Relaxed surfaces of Ca4Au3Ga (Pmm2)

Miller indices refer to the conventional cell with roughly a = 4.0 Å, b = 4.6 Å, c = 11.3 Å. A slab's termination, or an adsorbate's site, needn't be the most stable one. Unless it was free, the lattice is the bulk crystal's, which may come from another functional.

A (012) slab (9 Au, 12 Ca and 3 Ga atoms), relaxed in r2SCAN with the first 8 atoms held:
24
Lattice="4.0093 0 0 0 14.372 0 0 0 24.3685" pbc="T T F"
Au 2.005 1.072 11.032
Au 0 8.155 11.116
Ga 2.005 3.691 11.829
Au 0 10.969 11.754
Ca 0 5.76 13.077
Ca 2.005 12.954 13.071
Ca 0 1.851 13.336
Ca 2.005 9.08 13.3
Au 0 5.251 7.824
Au 2.005 12.605 7.882
Au 0 8.072 8.291
Ga 2.005 0.712 8.413
Ca 0 2.901 9.536
Ca 2.005 10.017 9.484
Ca 2.005 6.217 9.743
Ca 0 13.296 9.92
Au 2.005 3.887 14.602
Au 0 11.011 14.669
Au 0 13.844 15.303
Ga 2.005 6.636 15.37
Ca 2.005 1.376 16.409
Ca 0 8.561 16.482
Ca 0 4.753 16.677
Ca 2.005 11.994 16.668

A (012) slab with H added as an adsorbate (18 Au, 24 Ca, 6 Ga and 1 H atoms), relaxed in r2SCAN with the first 32 atoms held:
49
Lattice="8.0185 0 0 0 14.372 0 0 0 24.3685" pbc="T T F"
Au 0 5.251 6.574
Au 4.009 5.251 6.574
Au 2.005 12.605 6.632
Au 6.014 12.605 6.632
Au 0 8.072 7.041
Au 4.009 8.072 7.041
Ga 2.005 0.712 7.163
Ga 6.014 0.712 7.163
Ca 2.005 10.017 8.234
Ca 6.014 10.017 8.234
Ca 0 2.901 8.286
Ca 4.009 2.901 8.286
Ca 2.005 6.217 8.493
Ca 6.014 6.217 8.493
Ca 0 13.296 8.67
Ca 4.009 13.296 8.67
Au 2.005 1.072 9.782
Au 6.014 1.072 9.782
Au 0 8.155 9.866
Au 4.009 8.155 9.866
Au 0 10.969 10.504
Au 4.009 10.969 10.504
Ga 2.005 3.691 10.579
Ga 6.014 3.691 10.579
Ca 0 5.76 11.827
Ca 4.009 5.76 11.827
Ca 2.005 12.954 11.821
Ca 6.014 12.954 11.821
Ca 0 1.851 12.086
Ca 4.009 1.851 12.086
Ca 2.005 9.08 12.05
Ca 6.014 9.08 12.05
Au 1.986 3.878 13.335
Au 6.032 3.878 13.335
Au 0 10.999 13.433
Au 4.009 11.03 13.421
Au 0 13.813 14.039
Ga 1.966 6.595 14.134
Ga 6.052 6.595 14.134
Au 4.009 13.891 14.135
Ca 4.009 8.539 15.215
Ca 1.872 1.433 15.263
Ca 6.146 1.433 15.263
Ca 0 8.542 15.264
Ca 4.009 4.73 15.376
Ca 2.014 12 15.423
Ca 6.004 12 15.423
Ca 0 4.582 15.479
H 0 2.439 16.302

A (012) slab with H added as an adsorbate (18 Au, 24 Ca, 6 Ga and 1 H atoms), relaxed in r2SCAN with the first 32 atoms held:
49
Lattice="8.0185 0 0 0 14.372 0 0 0 24.3685" pbc="T T F"
Au 0 5.251 6.574
Au 4.009 5.251 6.574
Au 2.005 12.605 6.632
Au 6.014 12.605 6.632
Au 0 8.072 7.041
Au 4.009 8.072 7.041
Ga 2.005 0.712 7.163
Ga 6.014 0.712 7.163
Ca 2.005 10.017 8.234
Ca 6.014 10.017 8.234
Ca 0 2.901 8.286
Ca 4.009 2.901 8.286
Ca 2.005 6.217 8.493
Ca 6.014 6.217 8.493
Ca 0 13.296 8.67
Ca 4.009 13.296 8.67
Au 2.005 1.072 9.782
Au 6.014 1.072 9.782
Au 0 8.155 9.866
Au 4.009 8.155 9.866
Au 0 10.969 10.504
Au 4.009 10.969 10.504
Ga 2.005 3.691 10.579
Ga 6.014 3.691 10.579
Ca 0 5.76 11.827
Ca 4.009 5.76 11.827
Ca 2.005 12.954 11.821
Ca 6.014 12.954 11.821
Ca 0 1.851 12.086
Ca 4.009 1.851 12.086
Ca 2.005 9.08 12.05
Ca 6.014 9.08 12.05
Au 6.014 3.948 13.22
Au 2.005 3.9 13.433
Au 4.02 11.027 13.429
Au 8.008 11.027 13.429
Ga 6.014 6.622 14.094
Au 4.061 13.873 14.092
Au 7.967 13.873 14.092
Ga 2.005 6.527 14.208
Ca 2.005 1.349 15.135
Ca 0.003 8.544 15.222
Ca 4.006 8.544 15.222
Ca 6.014 1.53 15.259
Ca 2.005 12.009 15.402
Ca 4.178 4.661 15.528
Ca 7.85 4.661 15.528
Ca 6.014 12.029 15.457
H 6.014 3.519 16.524

A (012) slab with H added as an adsorbate (18 Au, 24 Ca, 6 Ga and 1 H atoms), relaxed in r2SCAN with the first 32 atoms held:
49
Lattice="8.0185 0 0 0 14.372 0 0 0 24.3685" pbc="T T F"
Au 0 5.251 6.574
Au 4.009 5.251 6.574
Au 2.005 12.605 6.632
Au 6.014 12.605 6.632
Au 0 8.072 7.041
Au 4.009 8.072 7.041
Ga 2.005 0.712 7.163
Ga 6.014 0.712 7.163
Ca 2.005 10.017 8.234
Ca 6.014 10.017 8.234
Ca 0 2.901 8.286
Ca 4.009 2.901 8.286
Ca 2.005 6.217 8.493
Ca 6.014 6.217 8.493
Ca 0 13.296 8.67
Ca 4.009 13.296 8.67
Au 2.005 1.072 9.782
Au 6.014 1.072 9.782
Au 0 8.155 9.866
Au 4.009 8.155 9.866
Au 0 10.969 10.504
Au 4.009 10.969 10.504
Ga 2.005 3.691 10.579
Ga 6.014 3.691 10.579
Ca 0 5.76 11.827
Ca 4.009 5.76 11.827
Ca 2.005 12.954 11.821
Ca 6.014 12.954 11.821
Ca 0 1.851 12.086
Ca 4.009 1.851 12.086
Ca 2.005 9.08 12.05
Ca 6.014 9.08 12.05
Au 2.004 3.876 13.376
Au 6.019 3.856 13.358
Au 0.001 11.002 13.43
Au 4.01 11.005 13.429
Ga 2.017 6.619 14.004
Au 0.005 13.829 14.076
Au 4.008 13.831 14.078
Ga 6.006 6.63 14.151
Ca 6.018 1.347 15.186
Ca 2.006 1.364 15.19
Ca 0.017 8.555 15.225
Ca 4.002 8.566 15.224
Ca 4.034 4.676 15.417
Ca 8.005 4.692 15.423
Ca 2.007 11.974 15.444
Ca 6.016 11.977 15.445
H 1.996 6.797 15.718
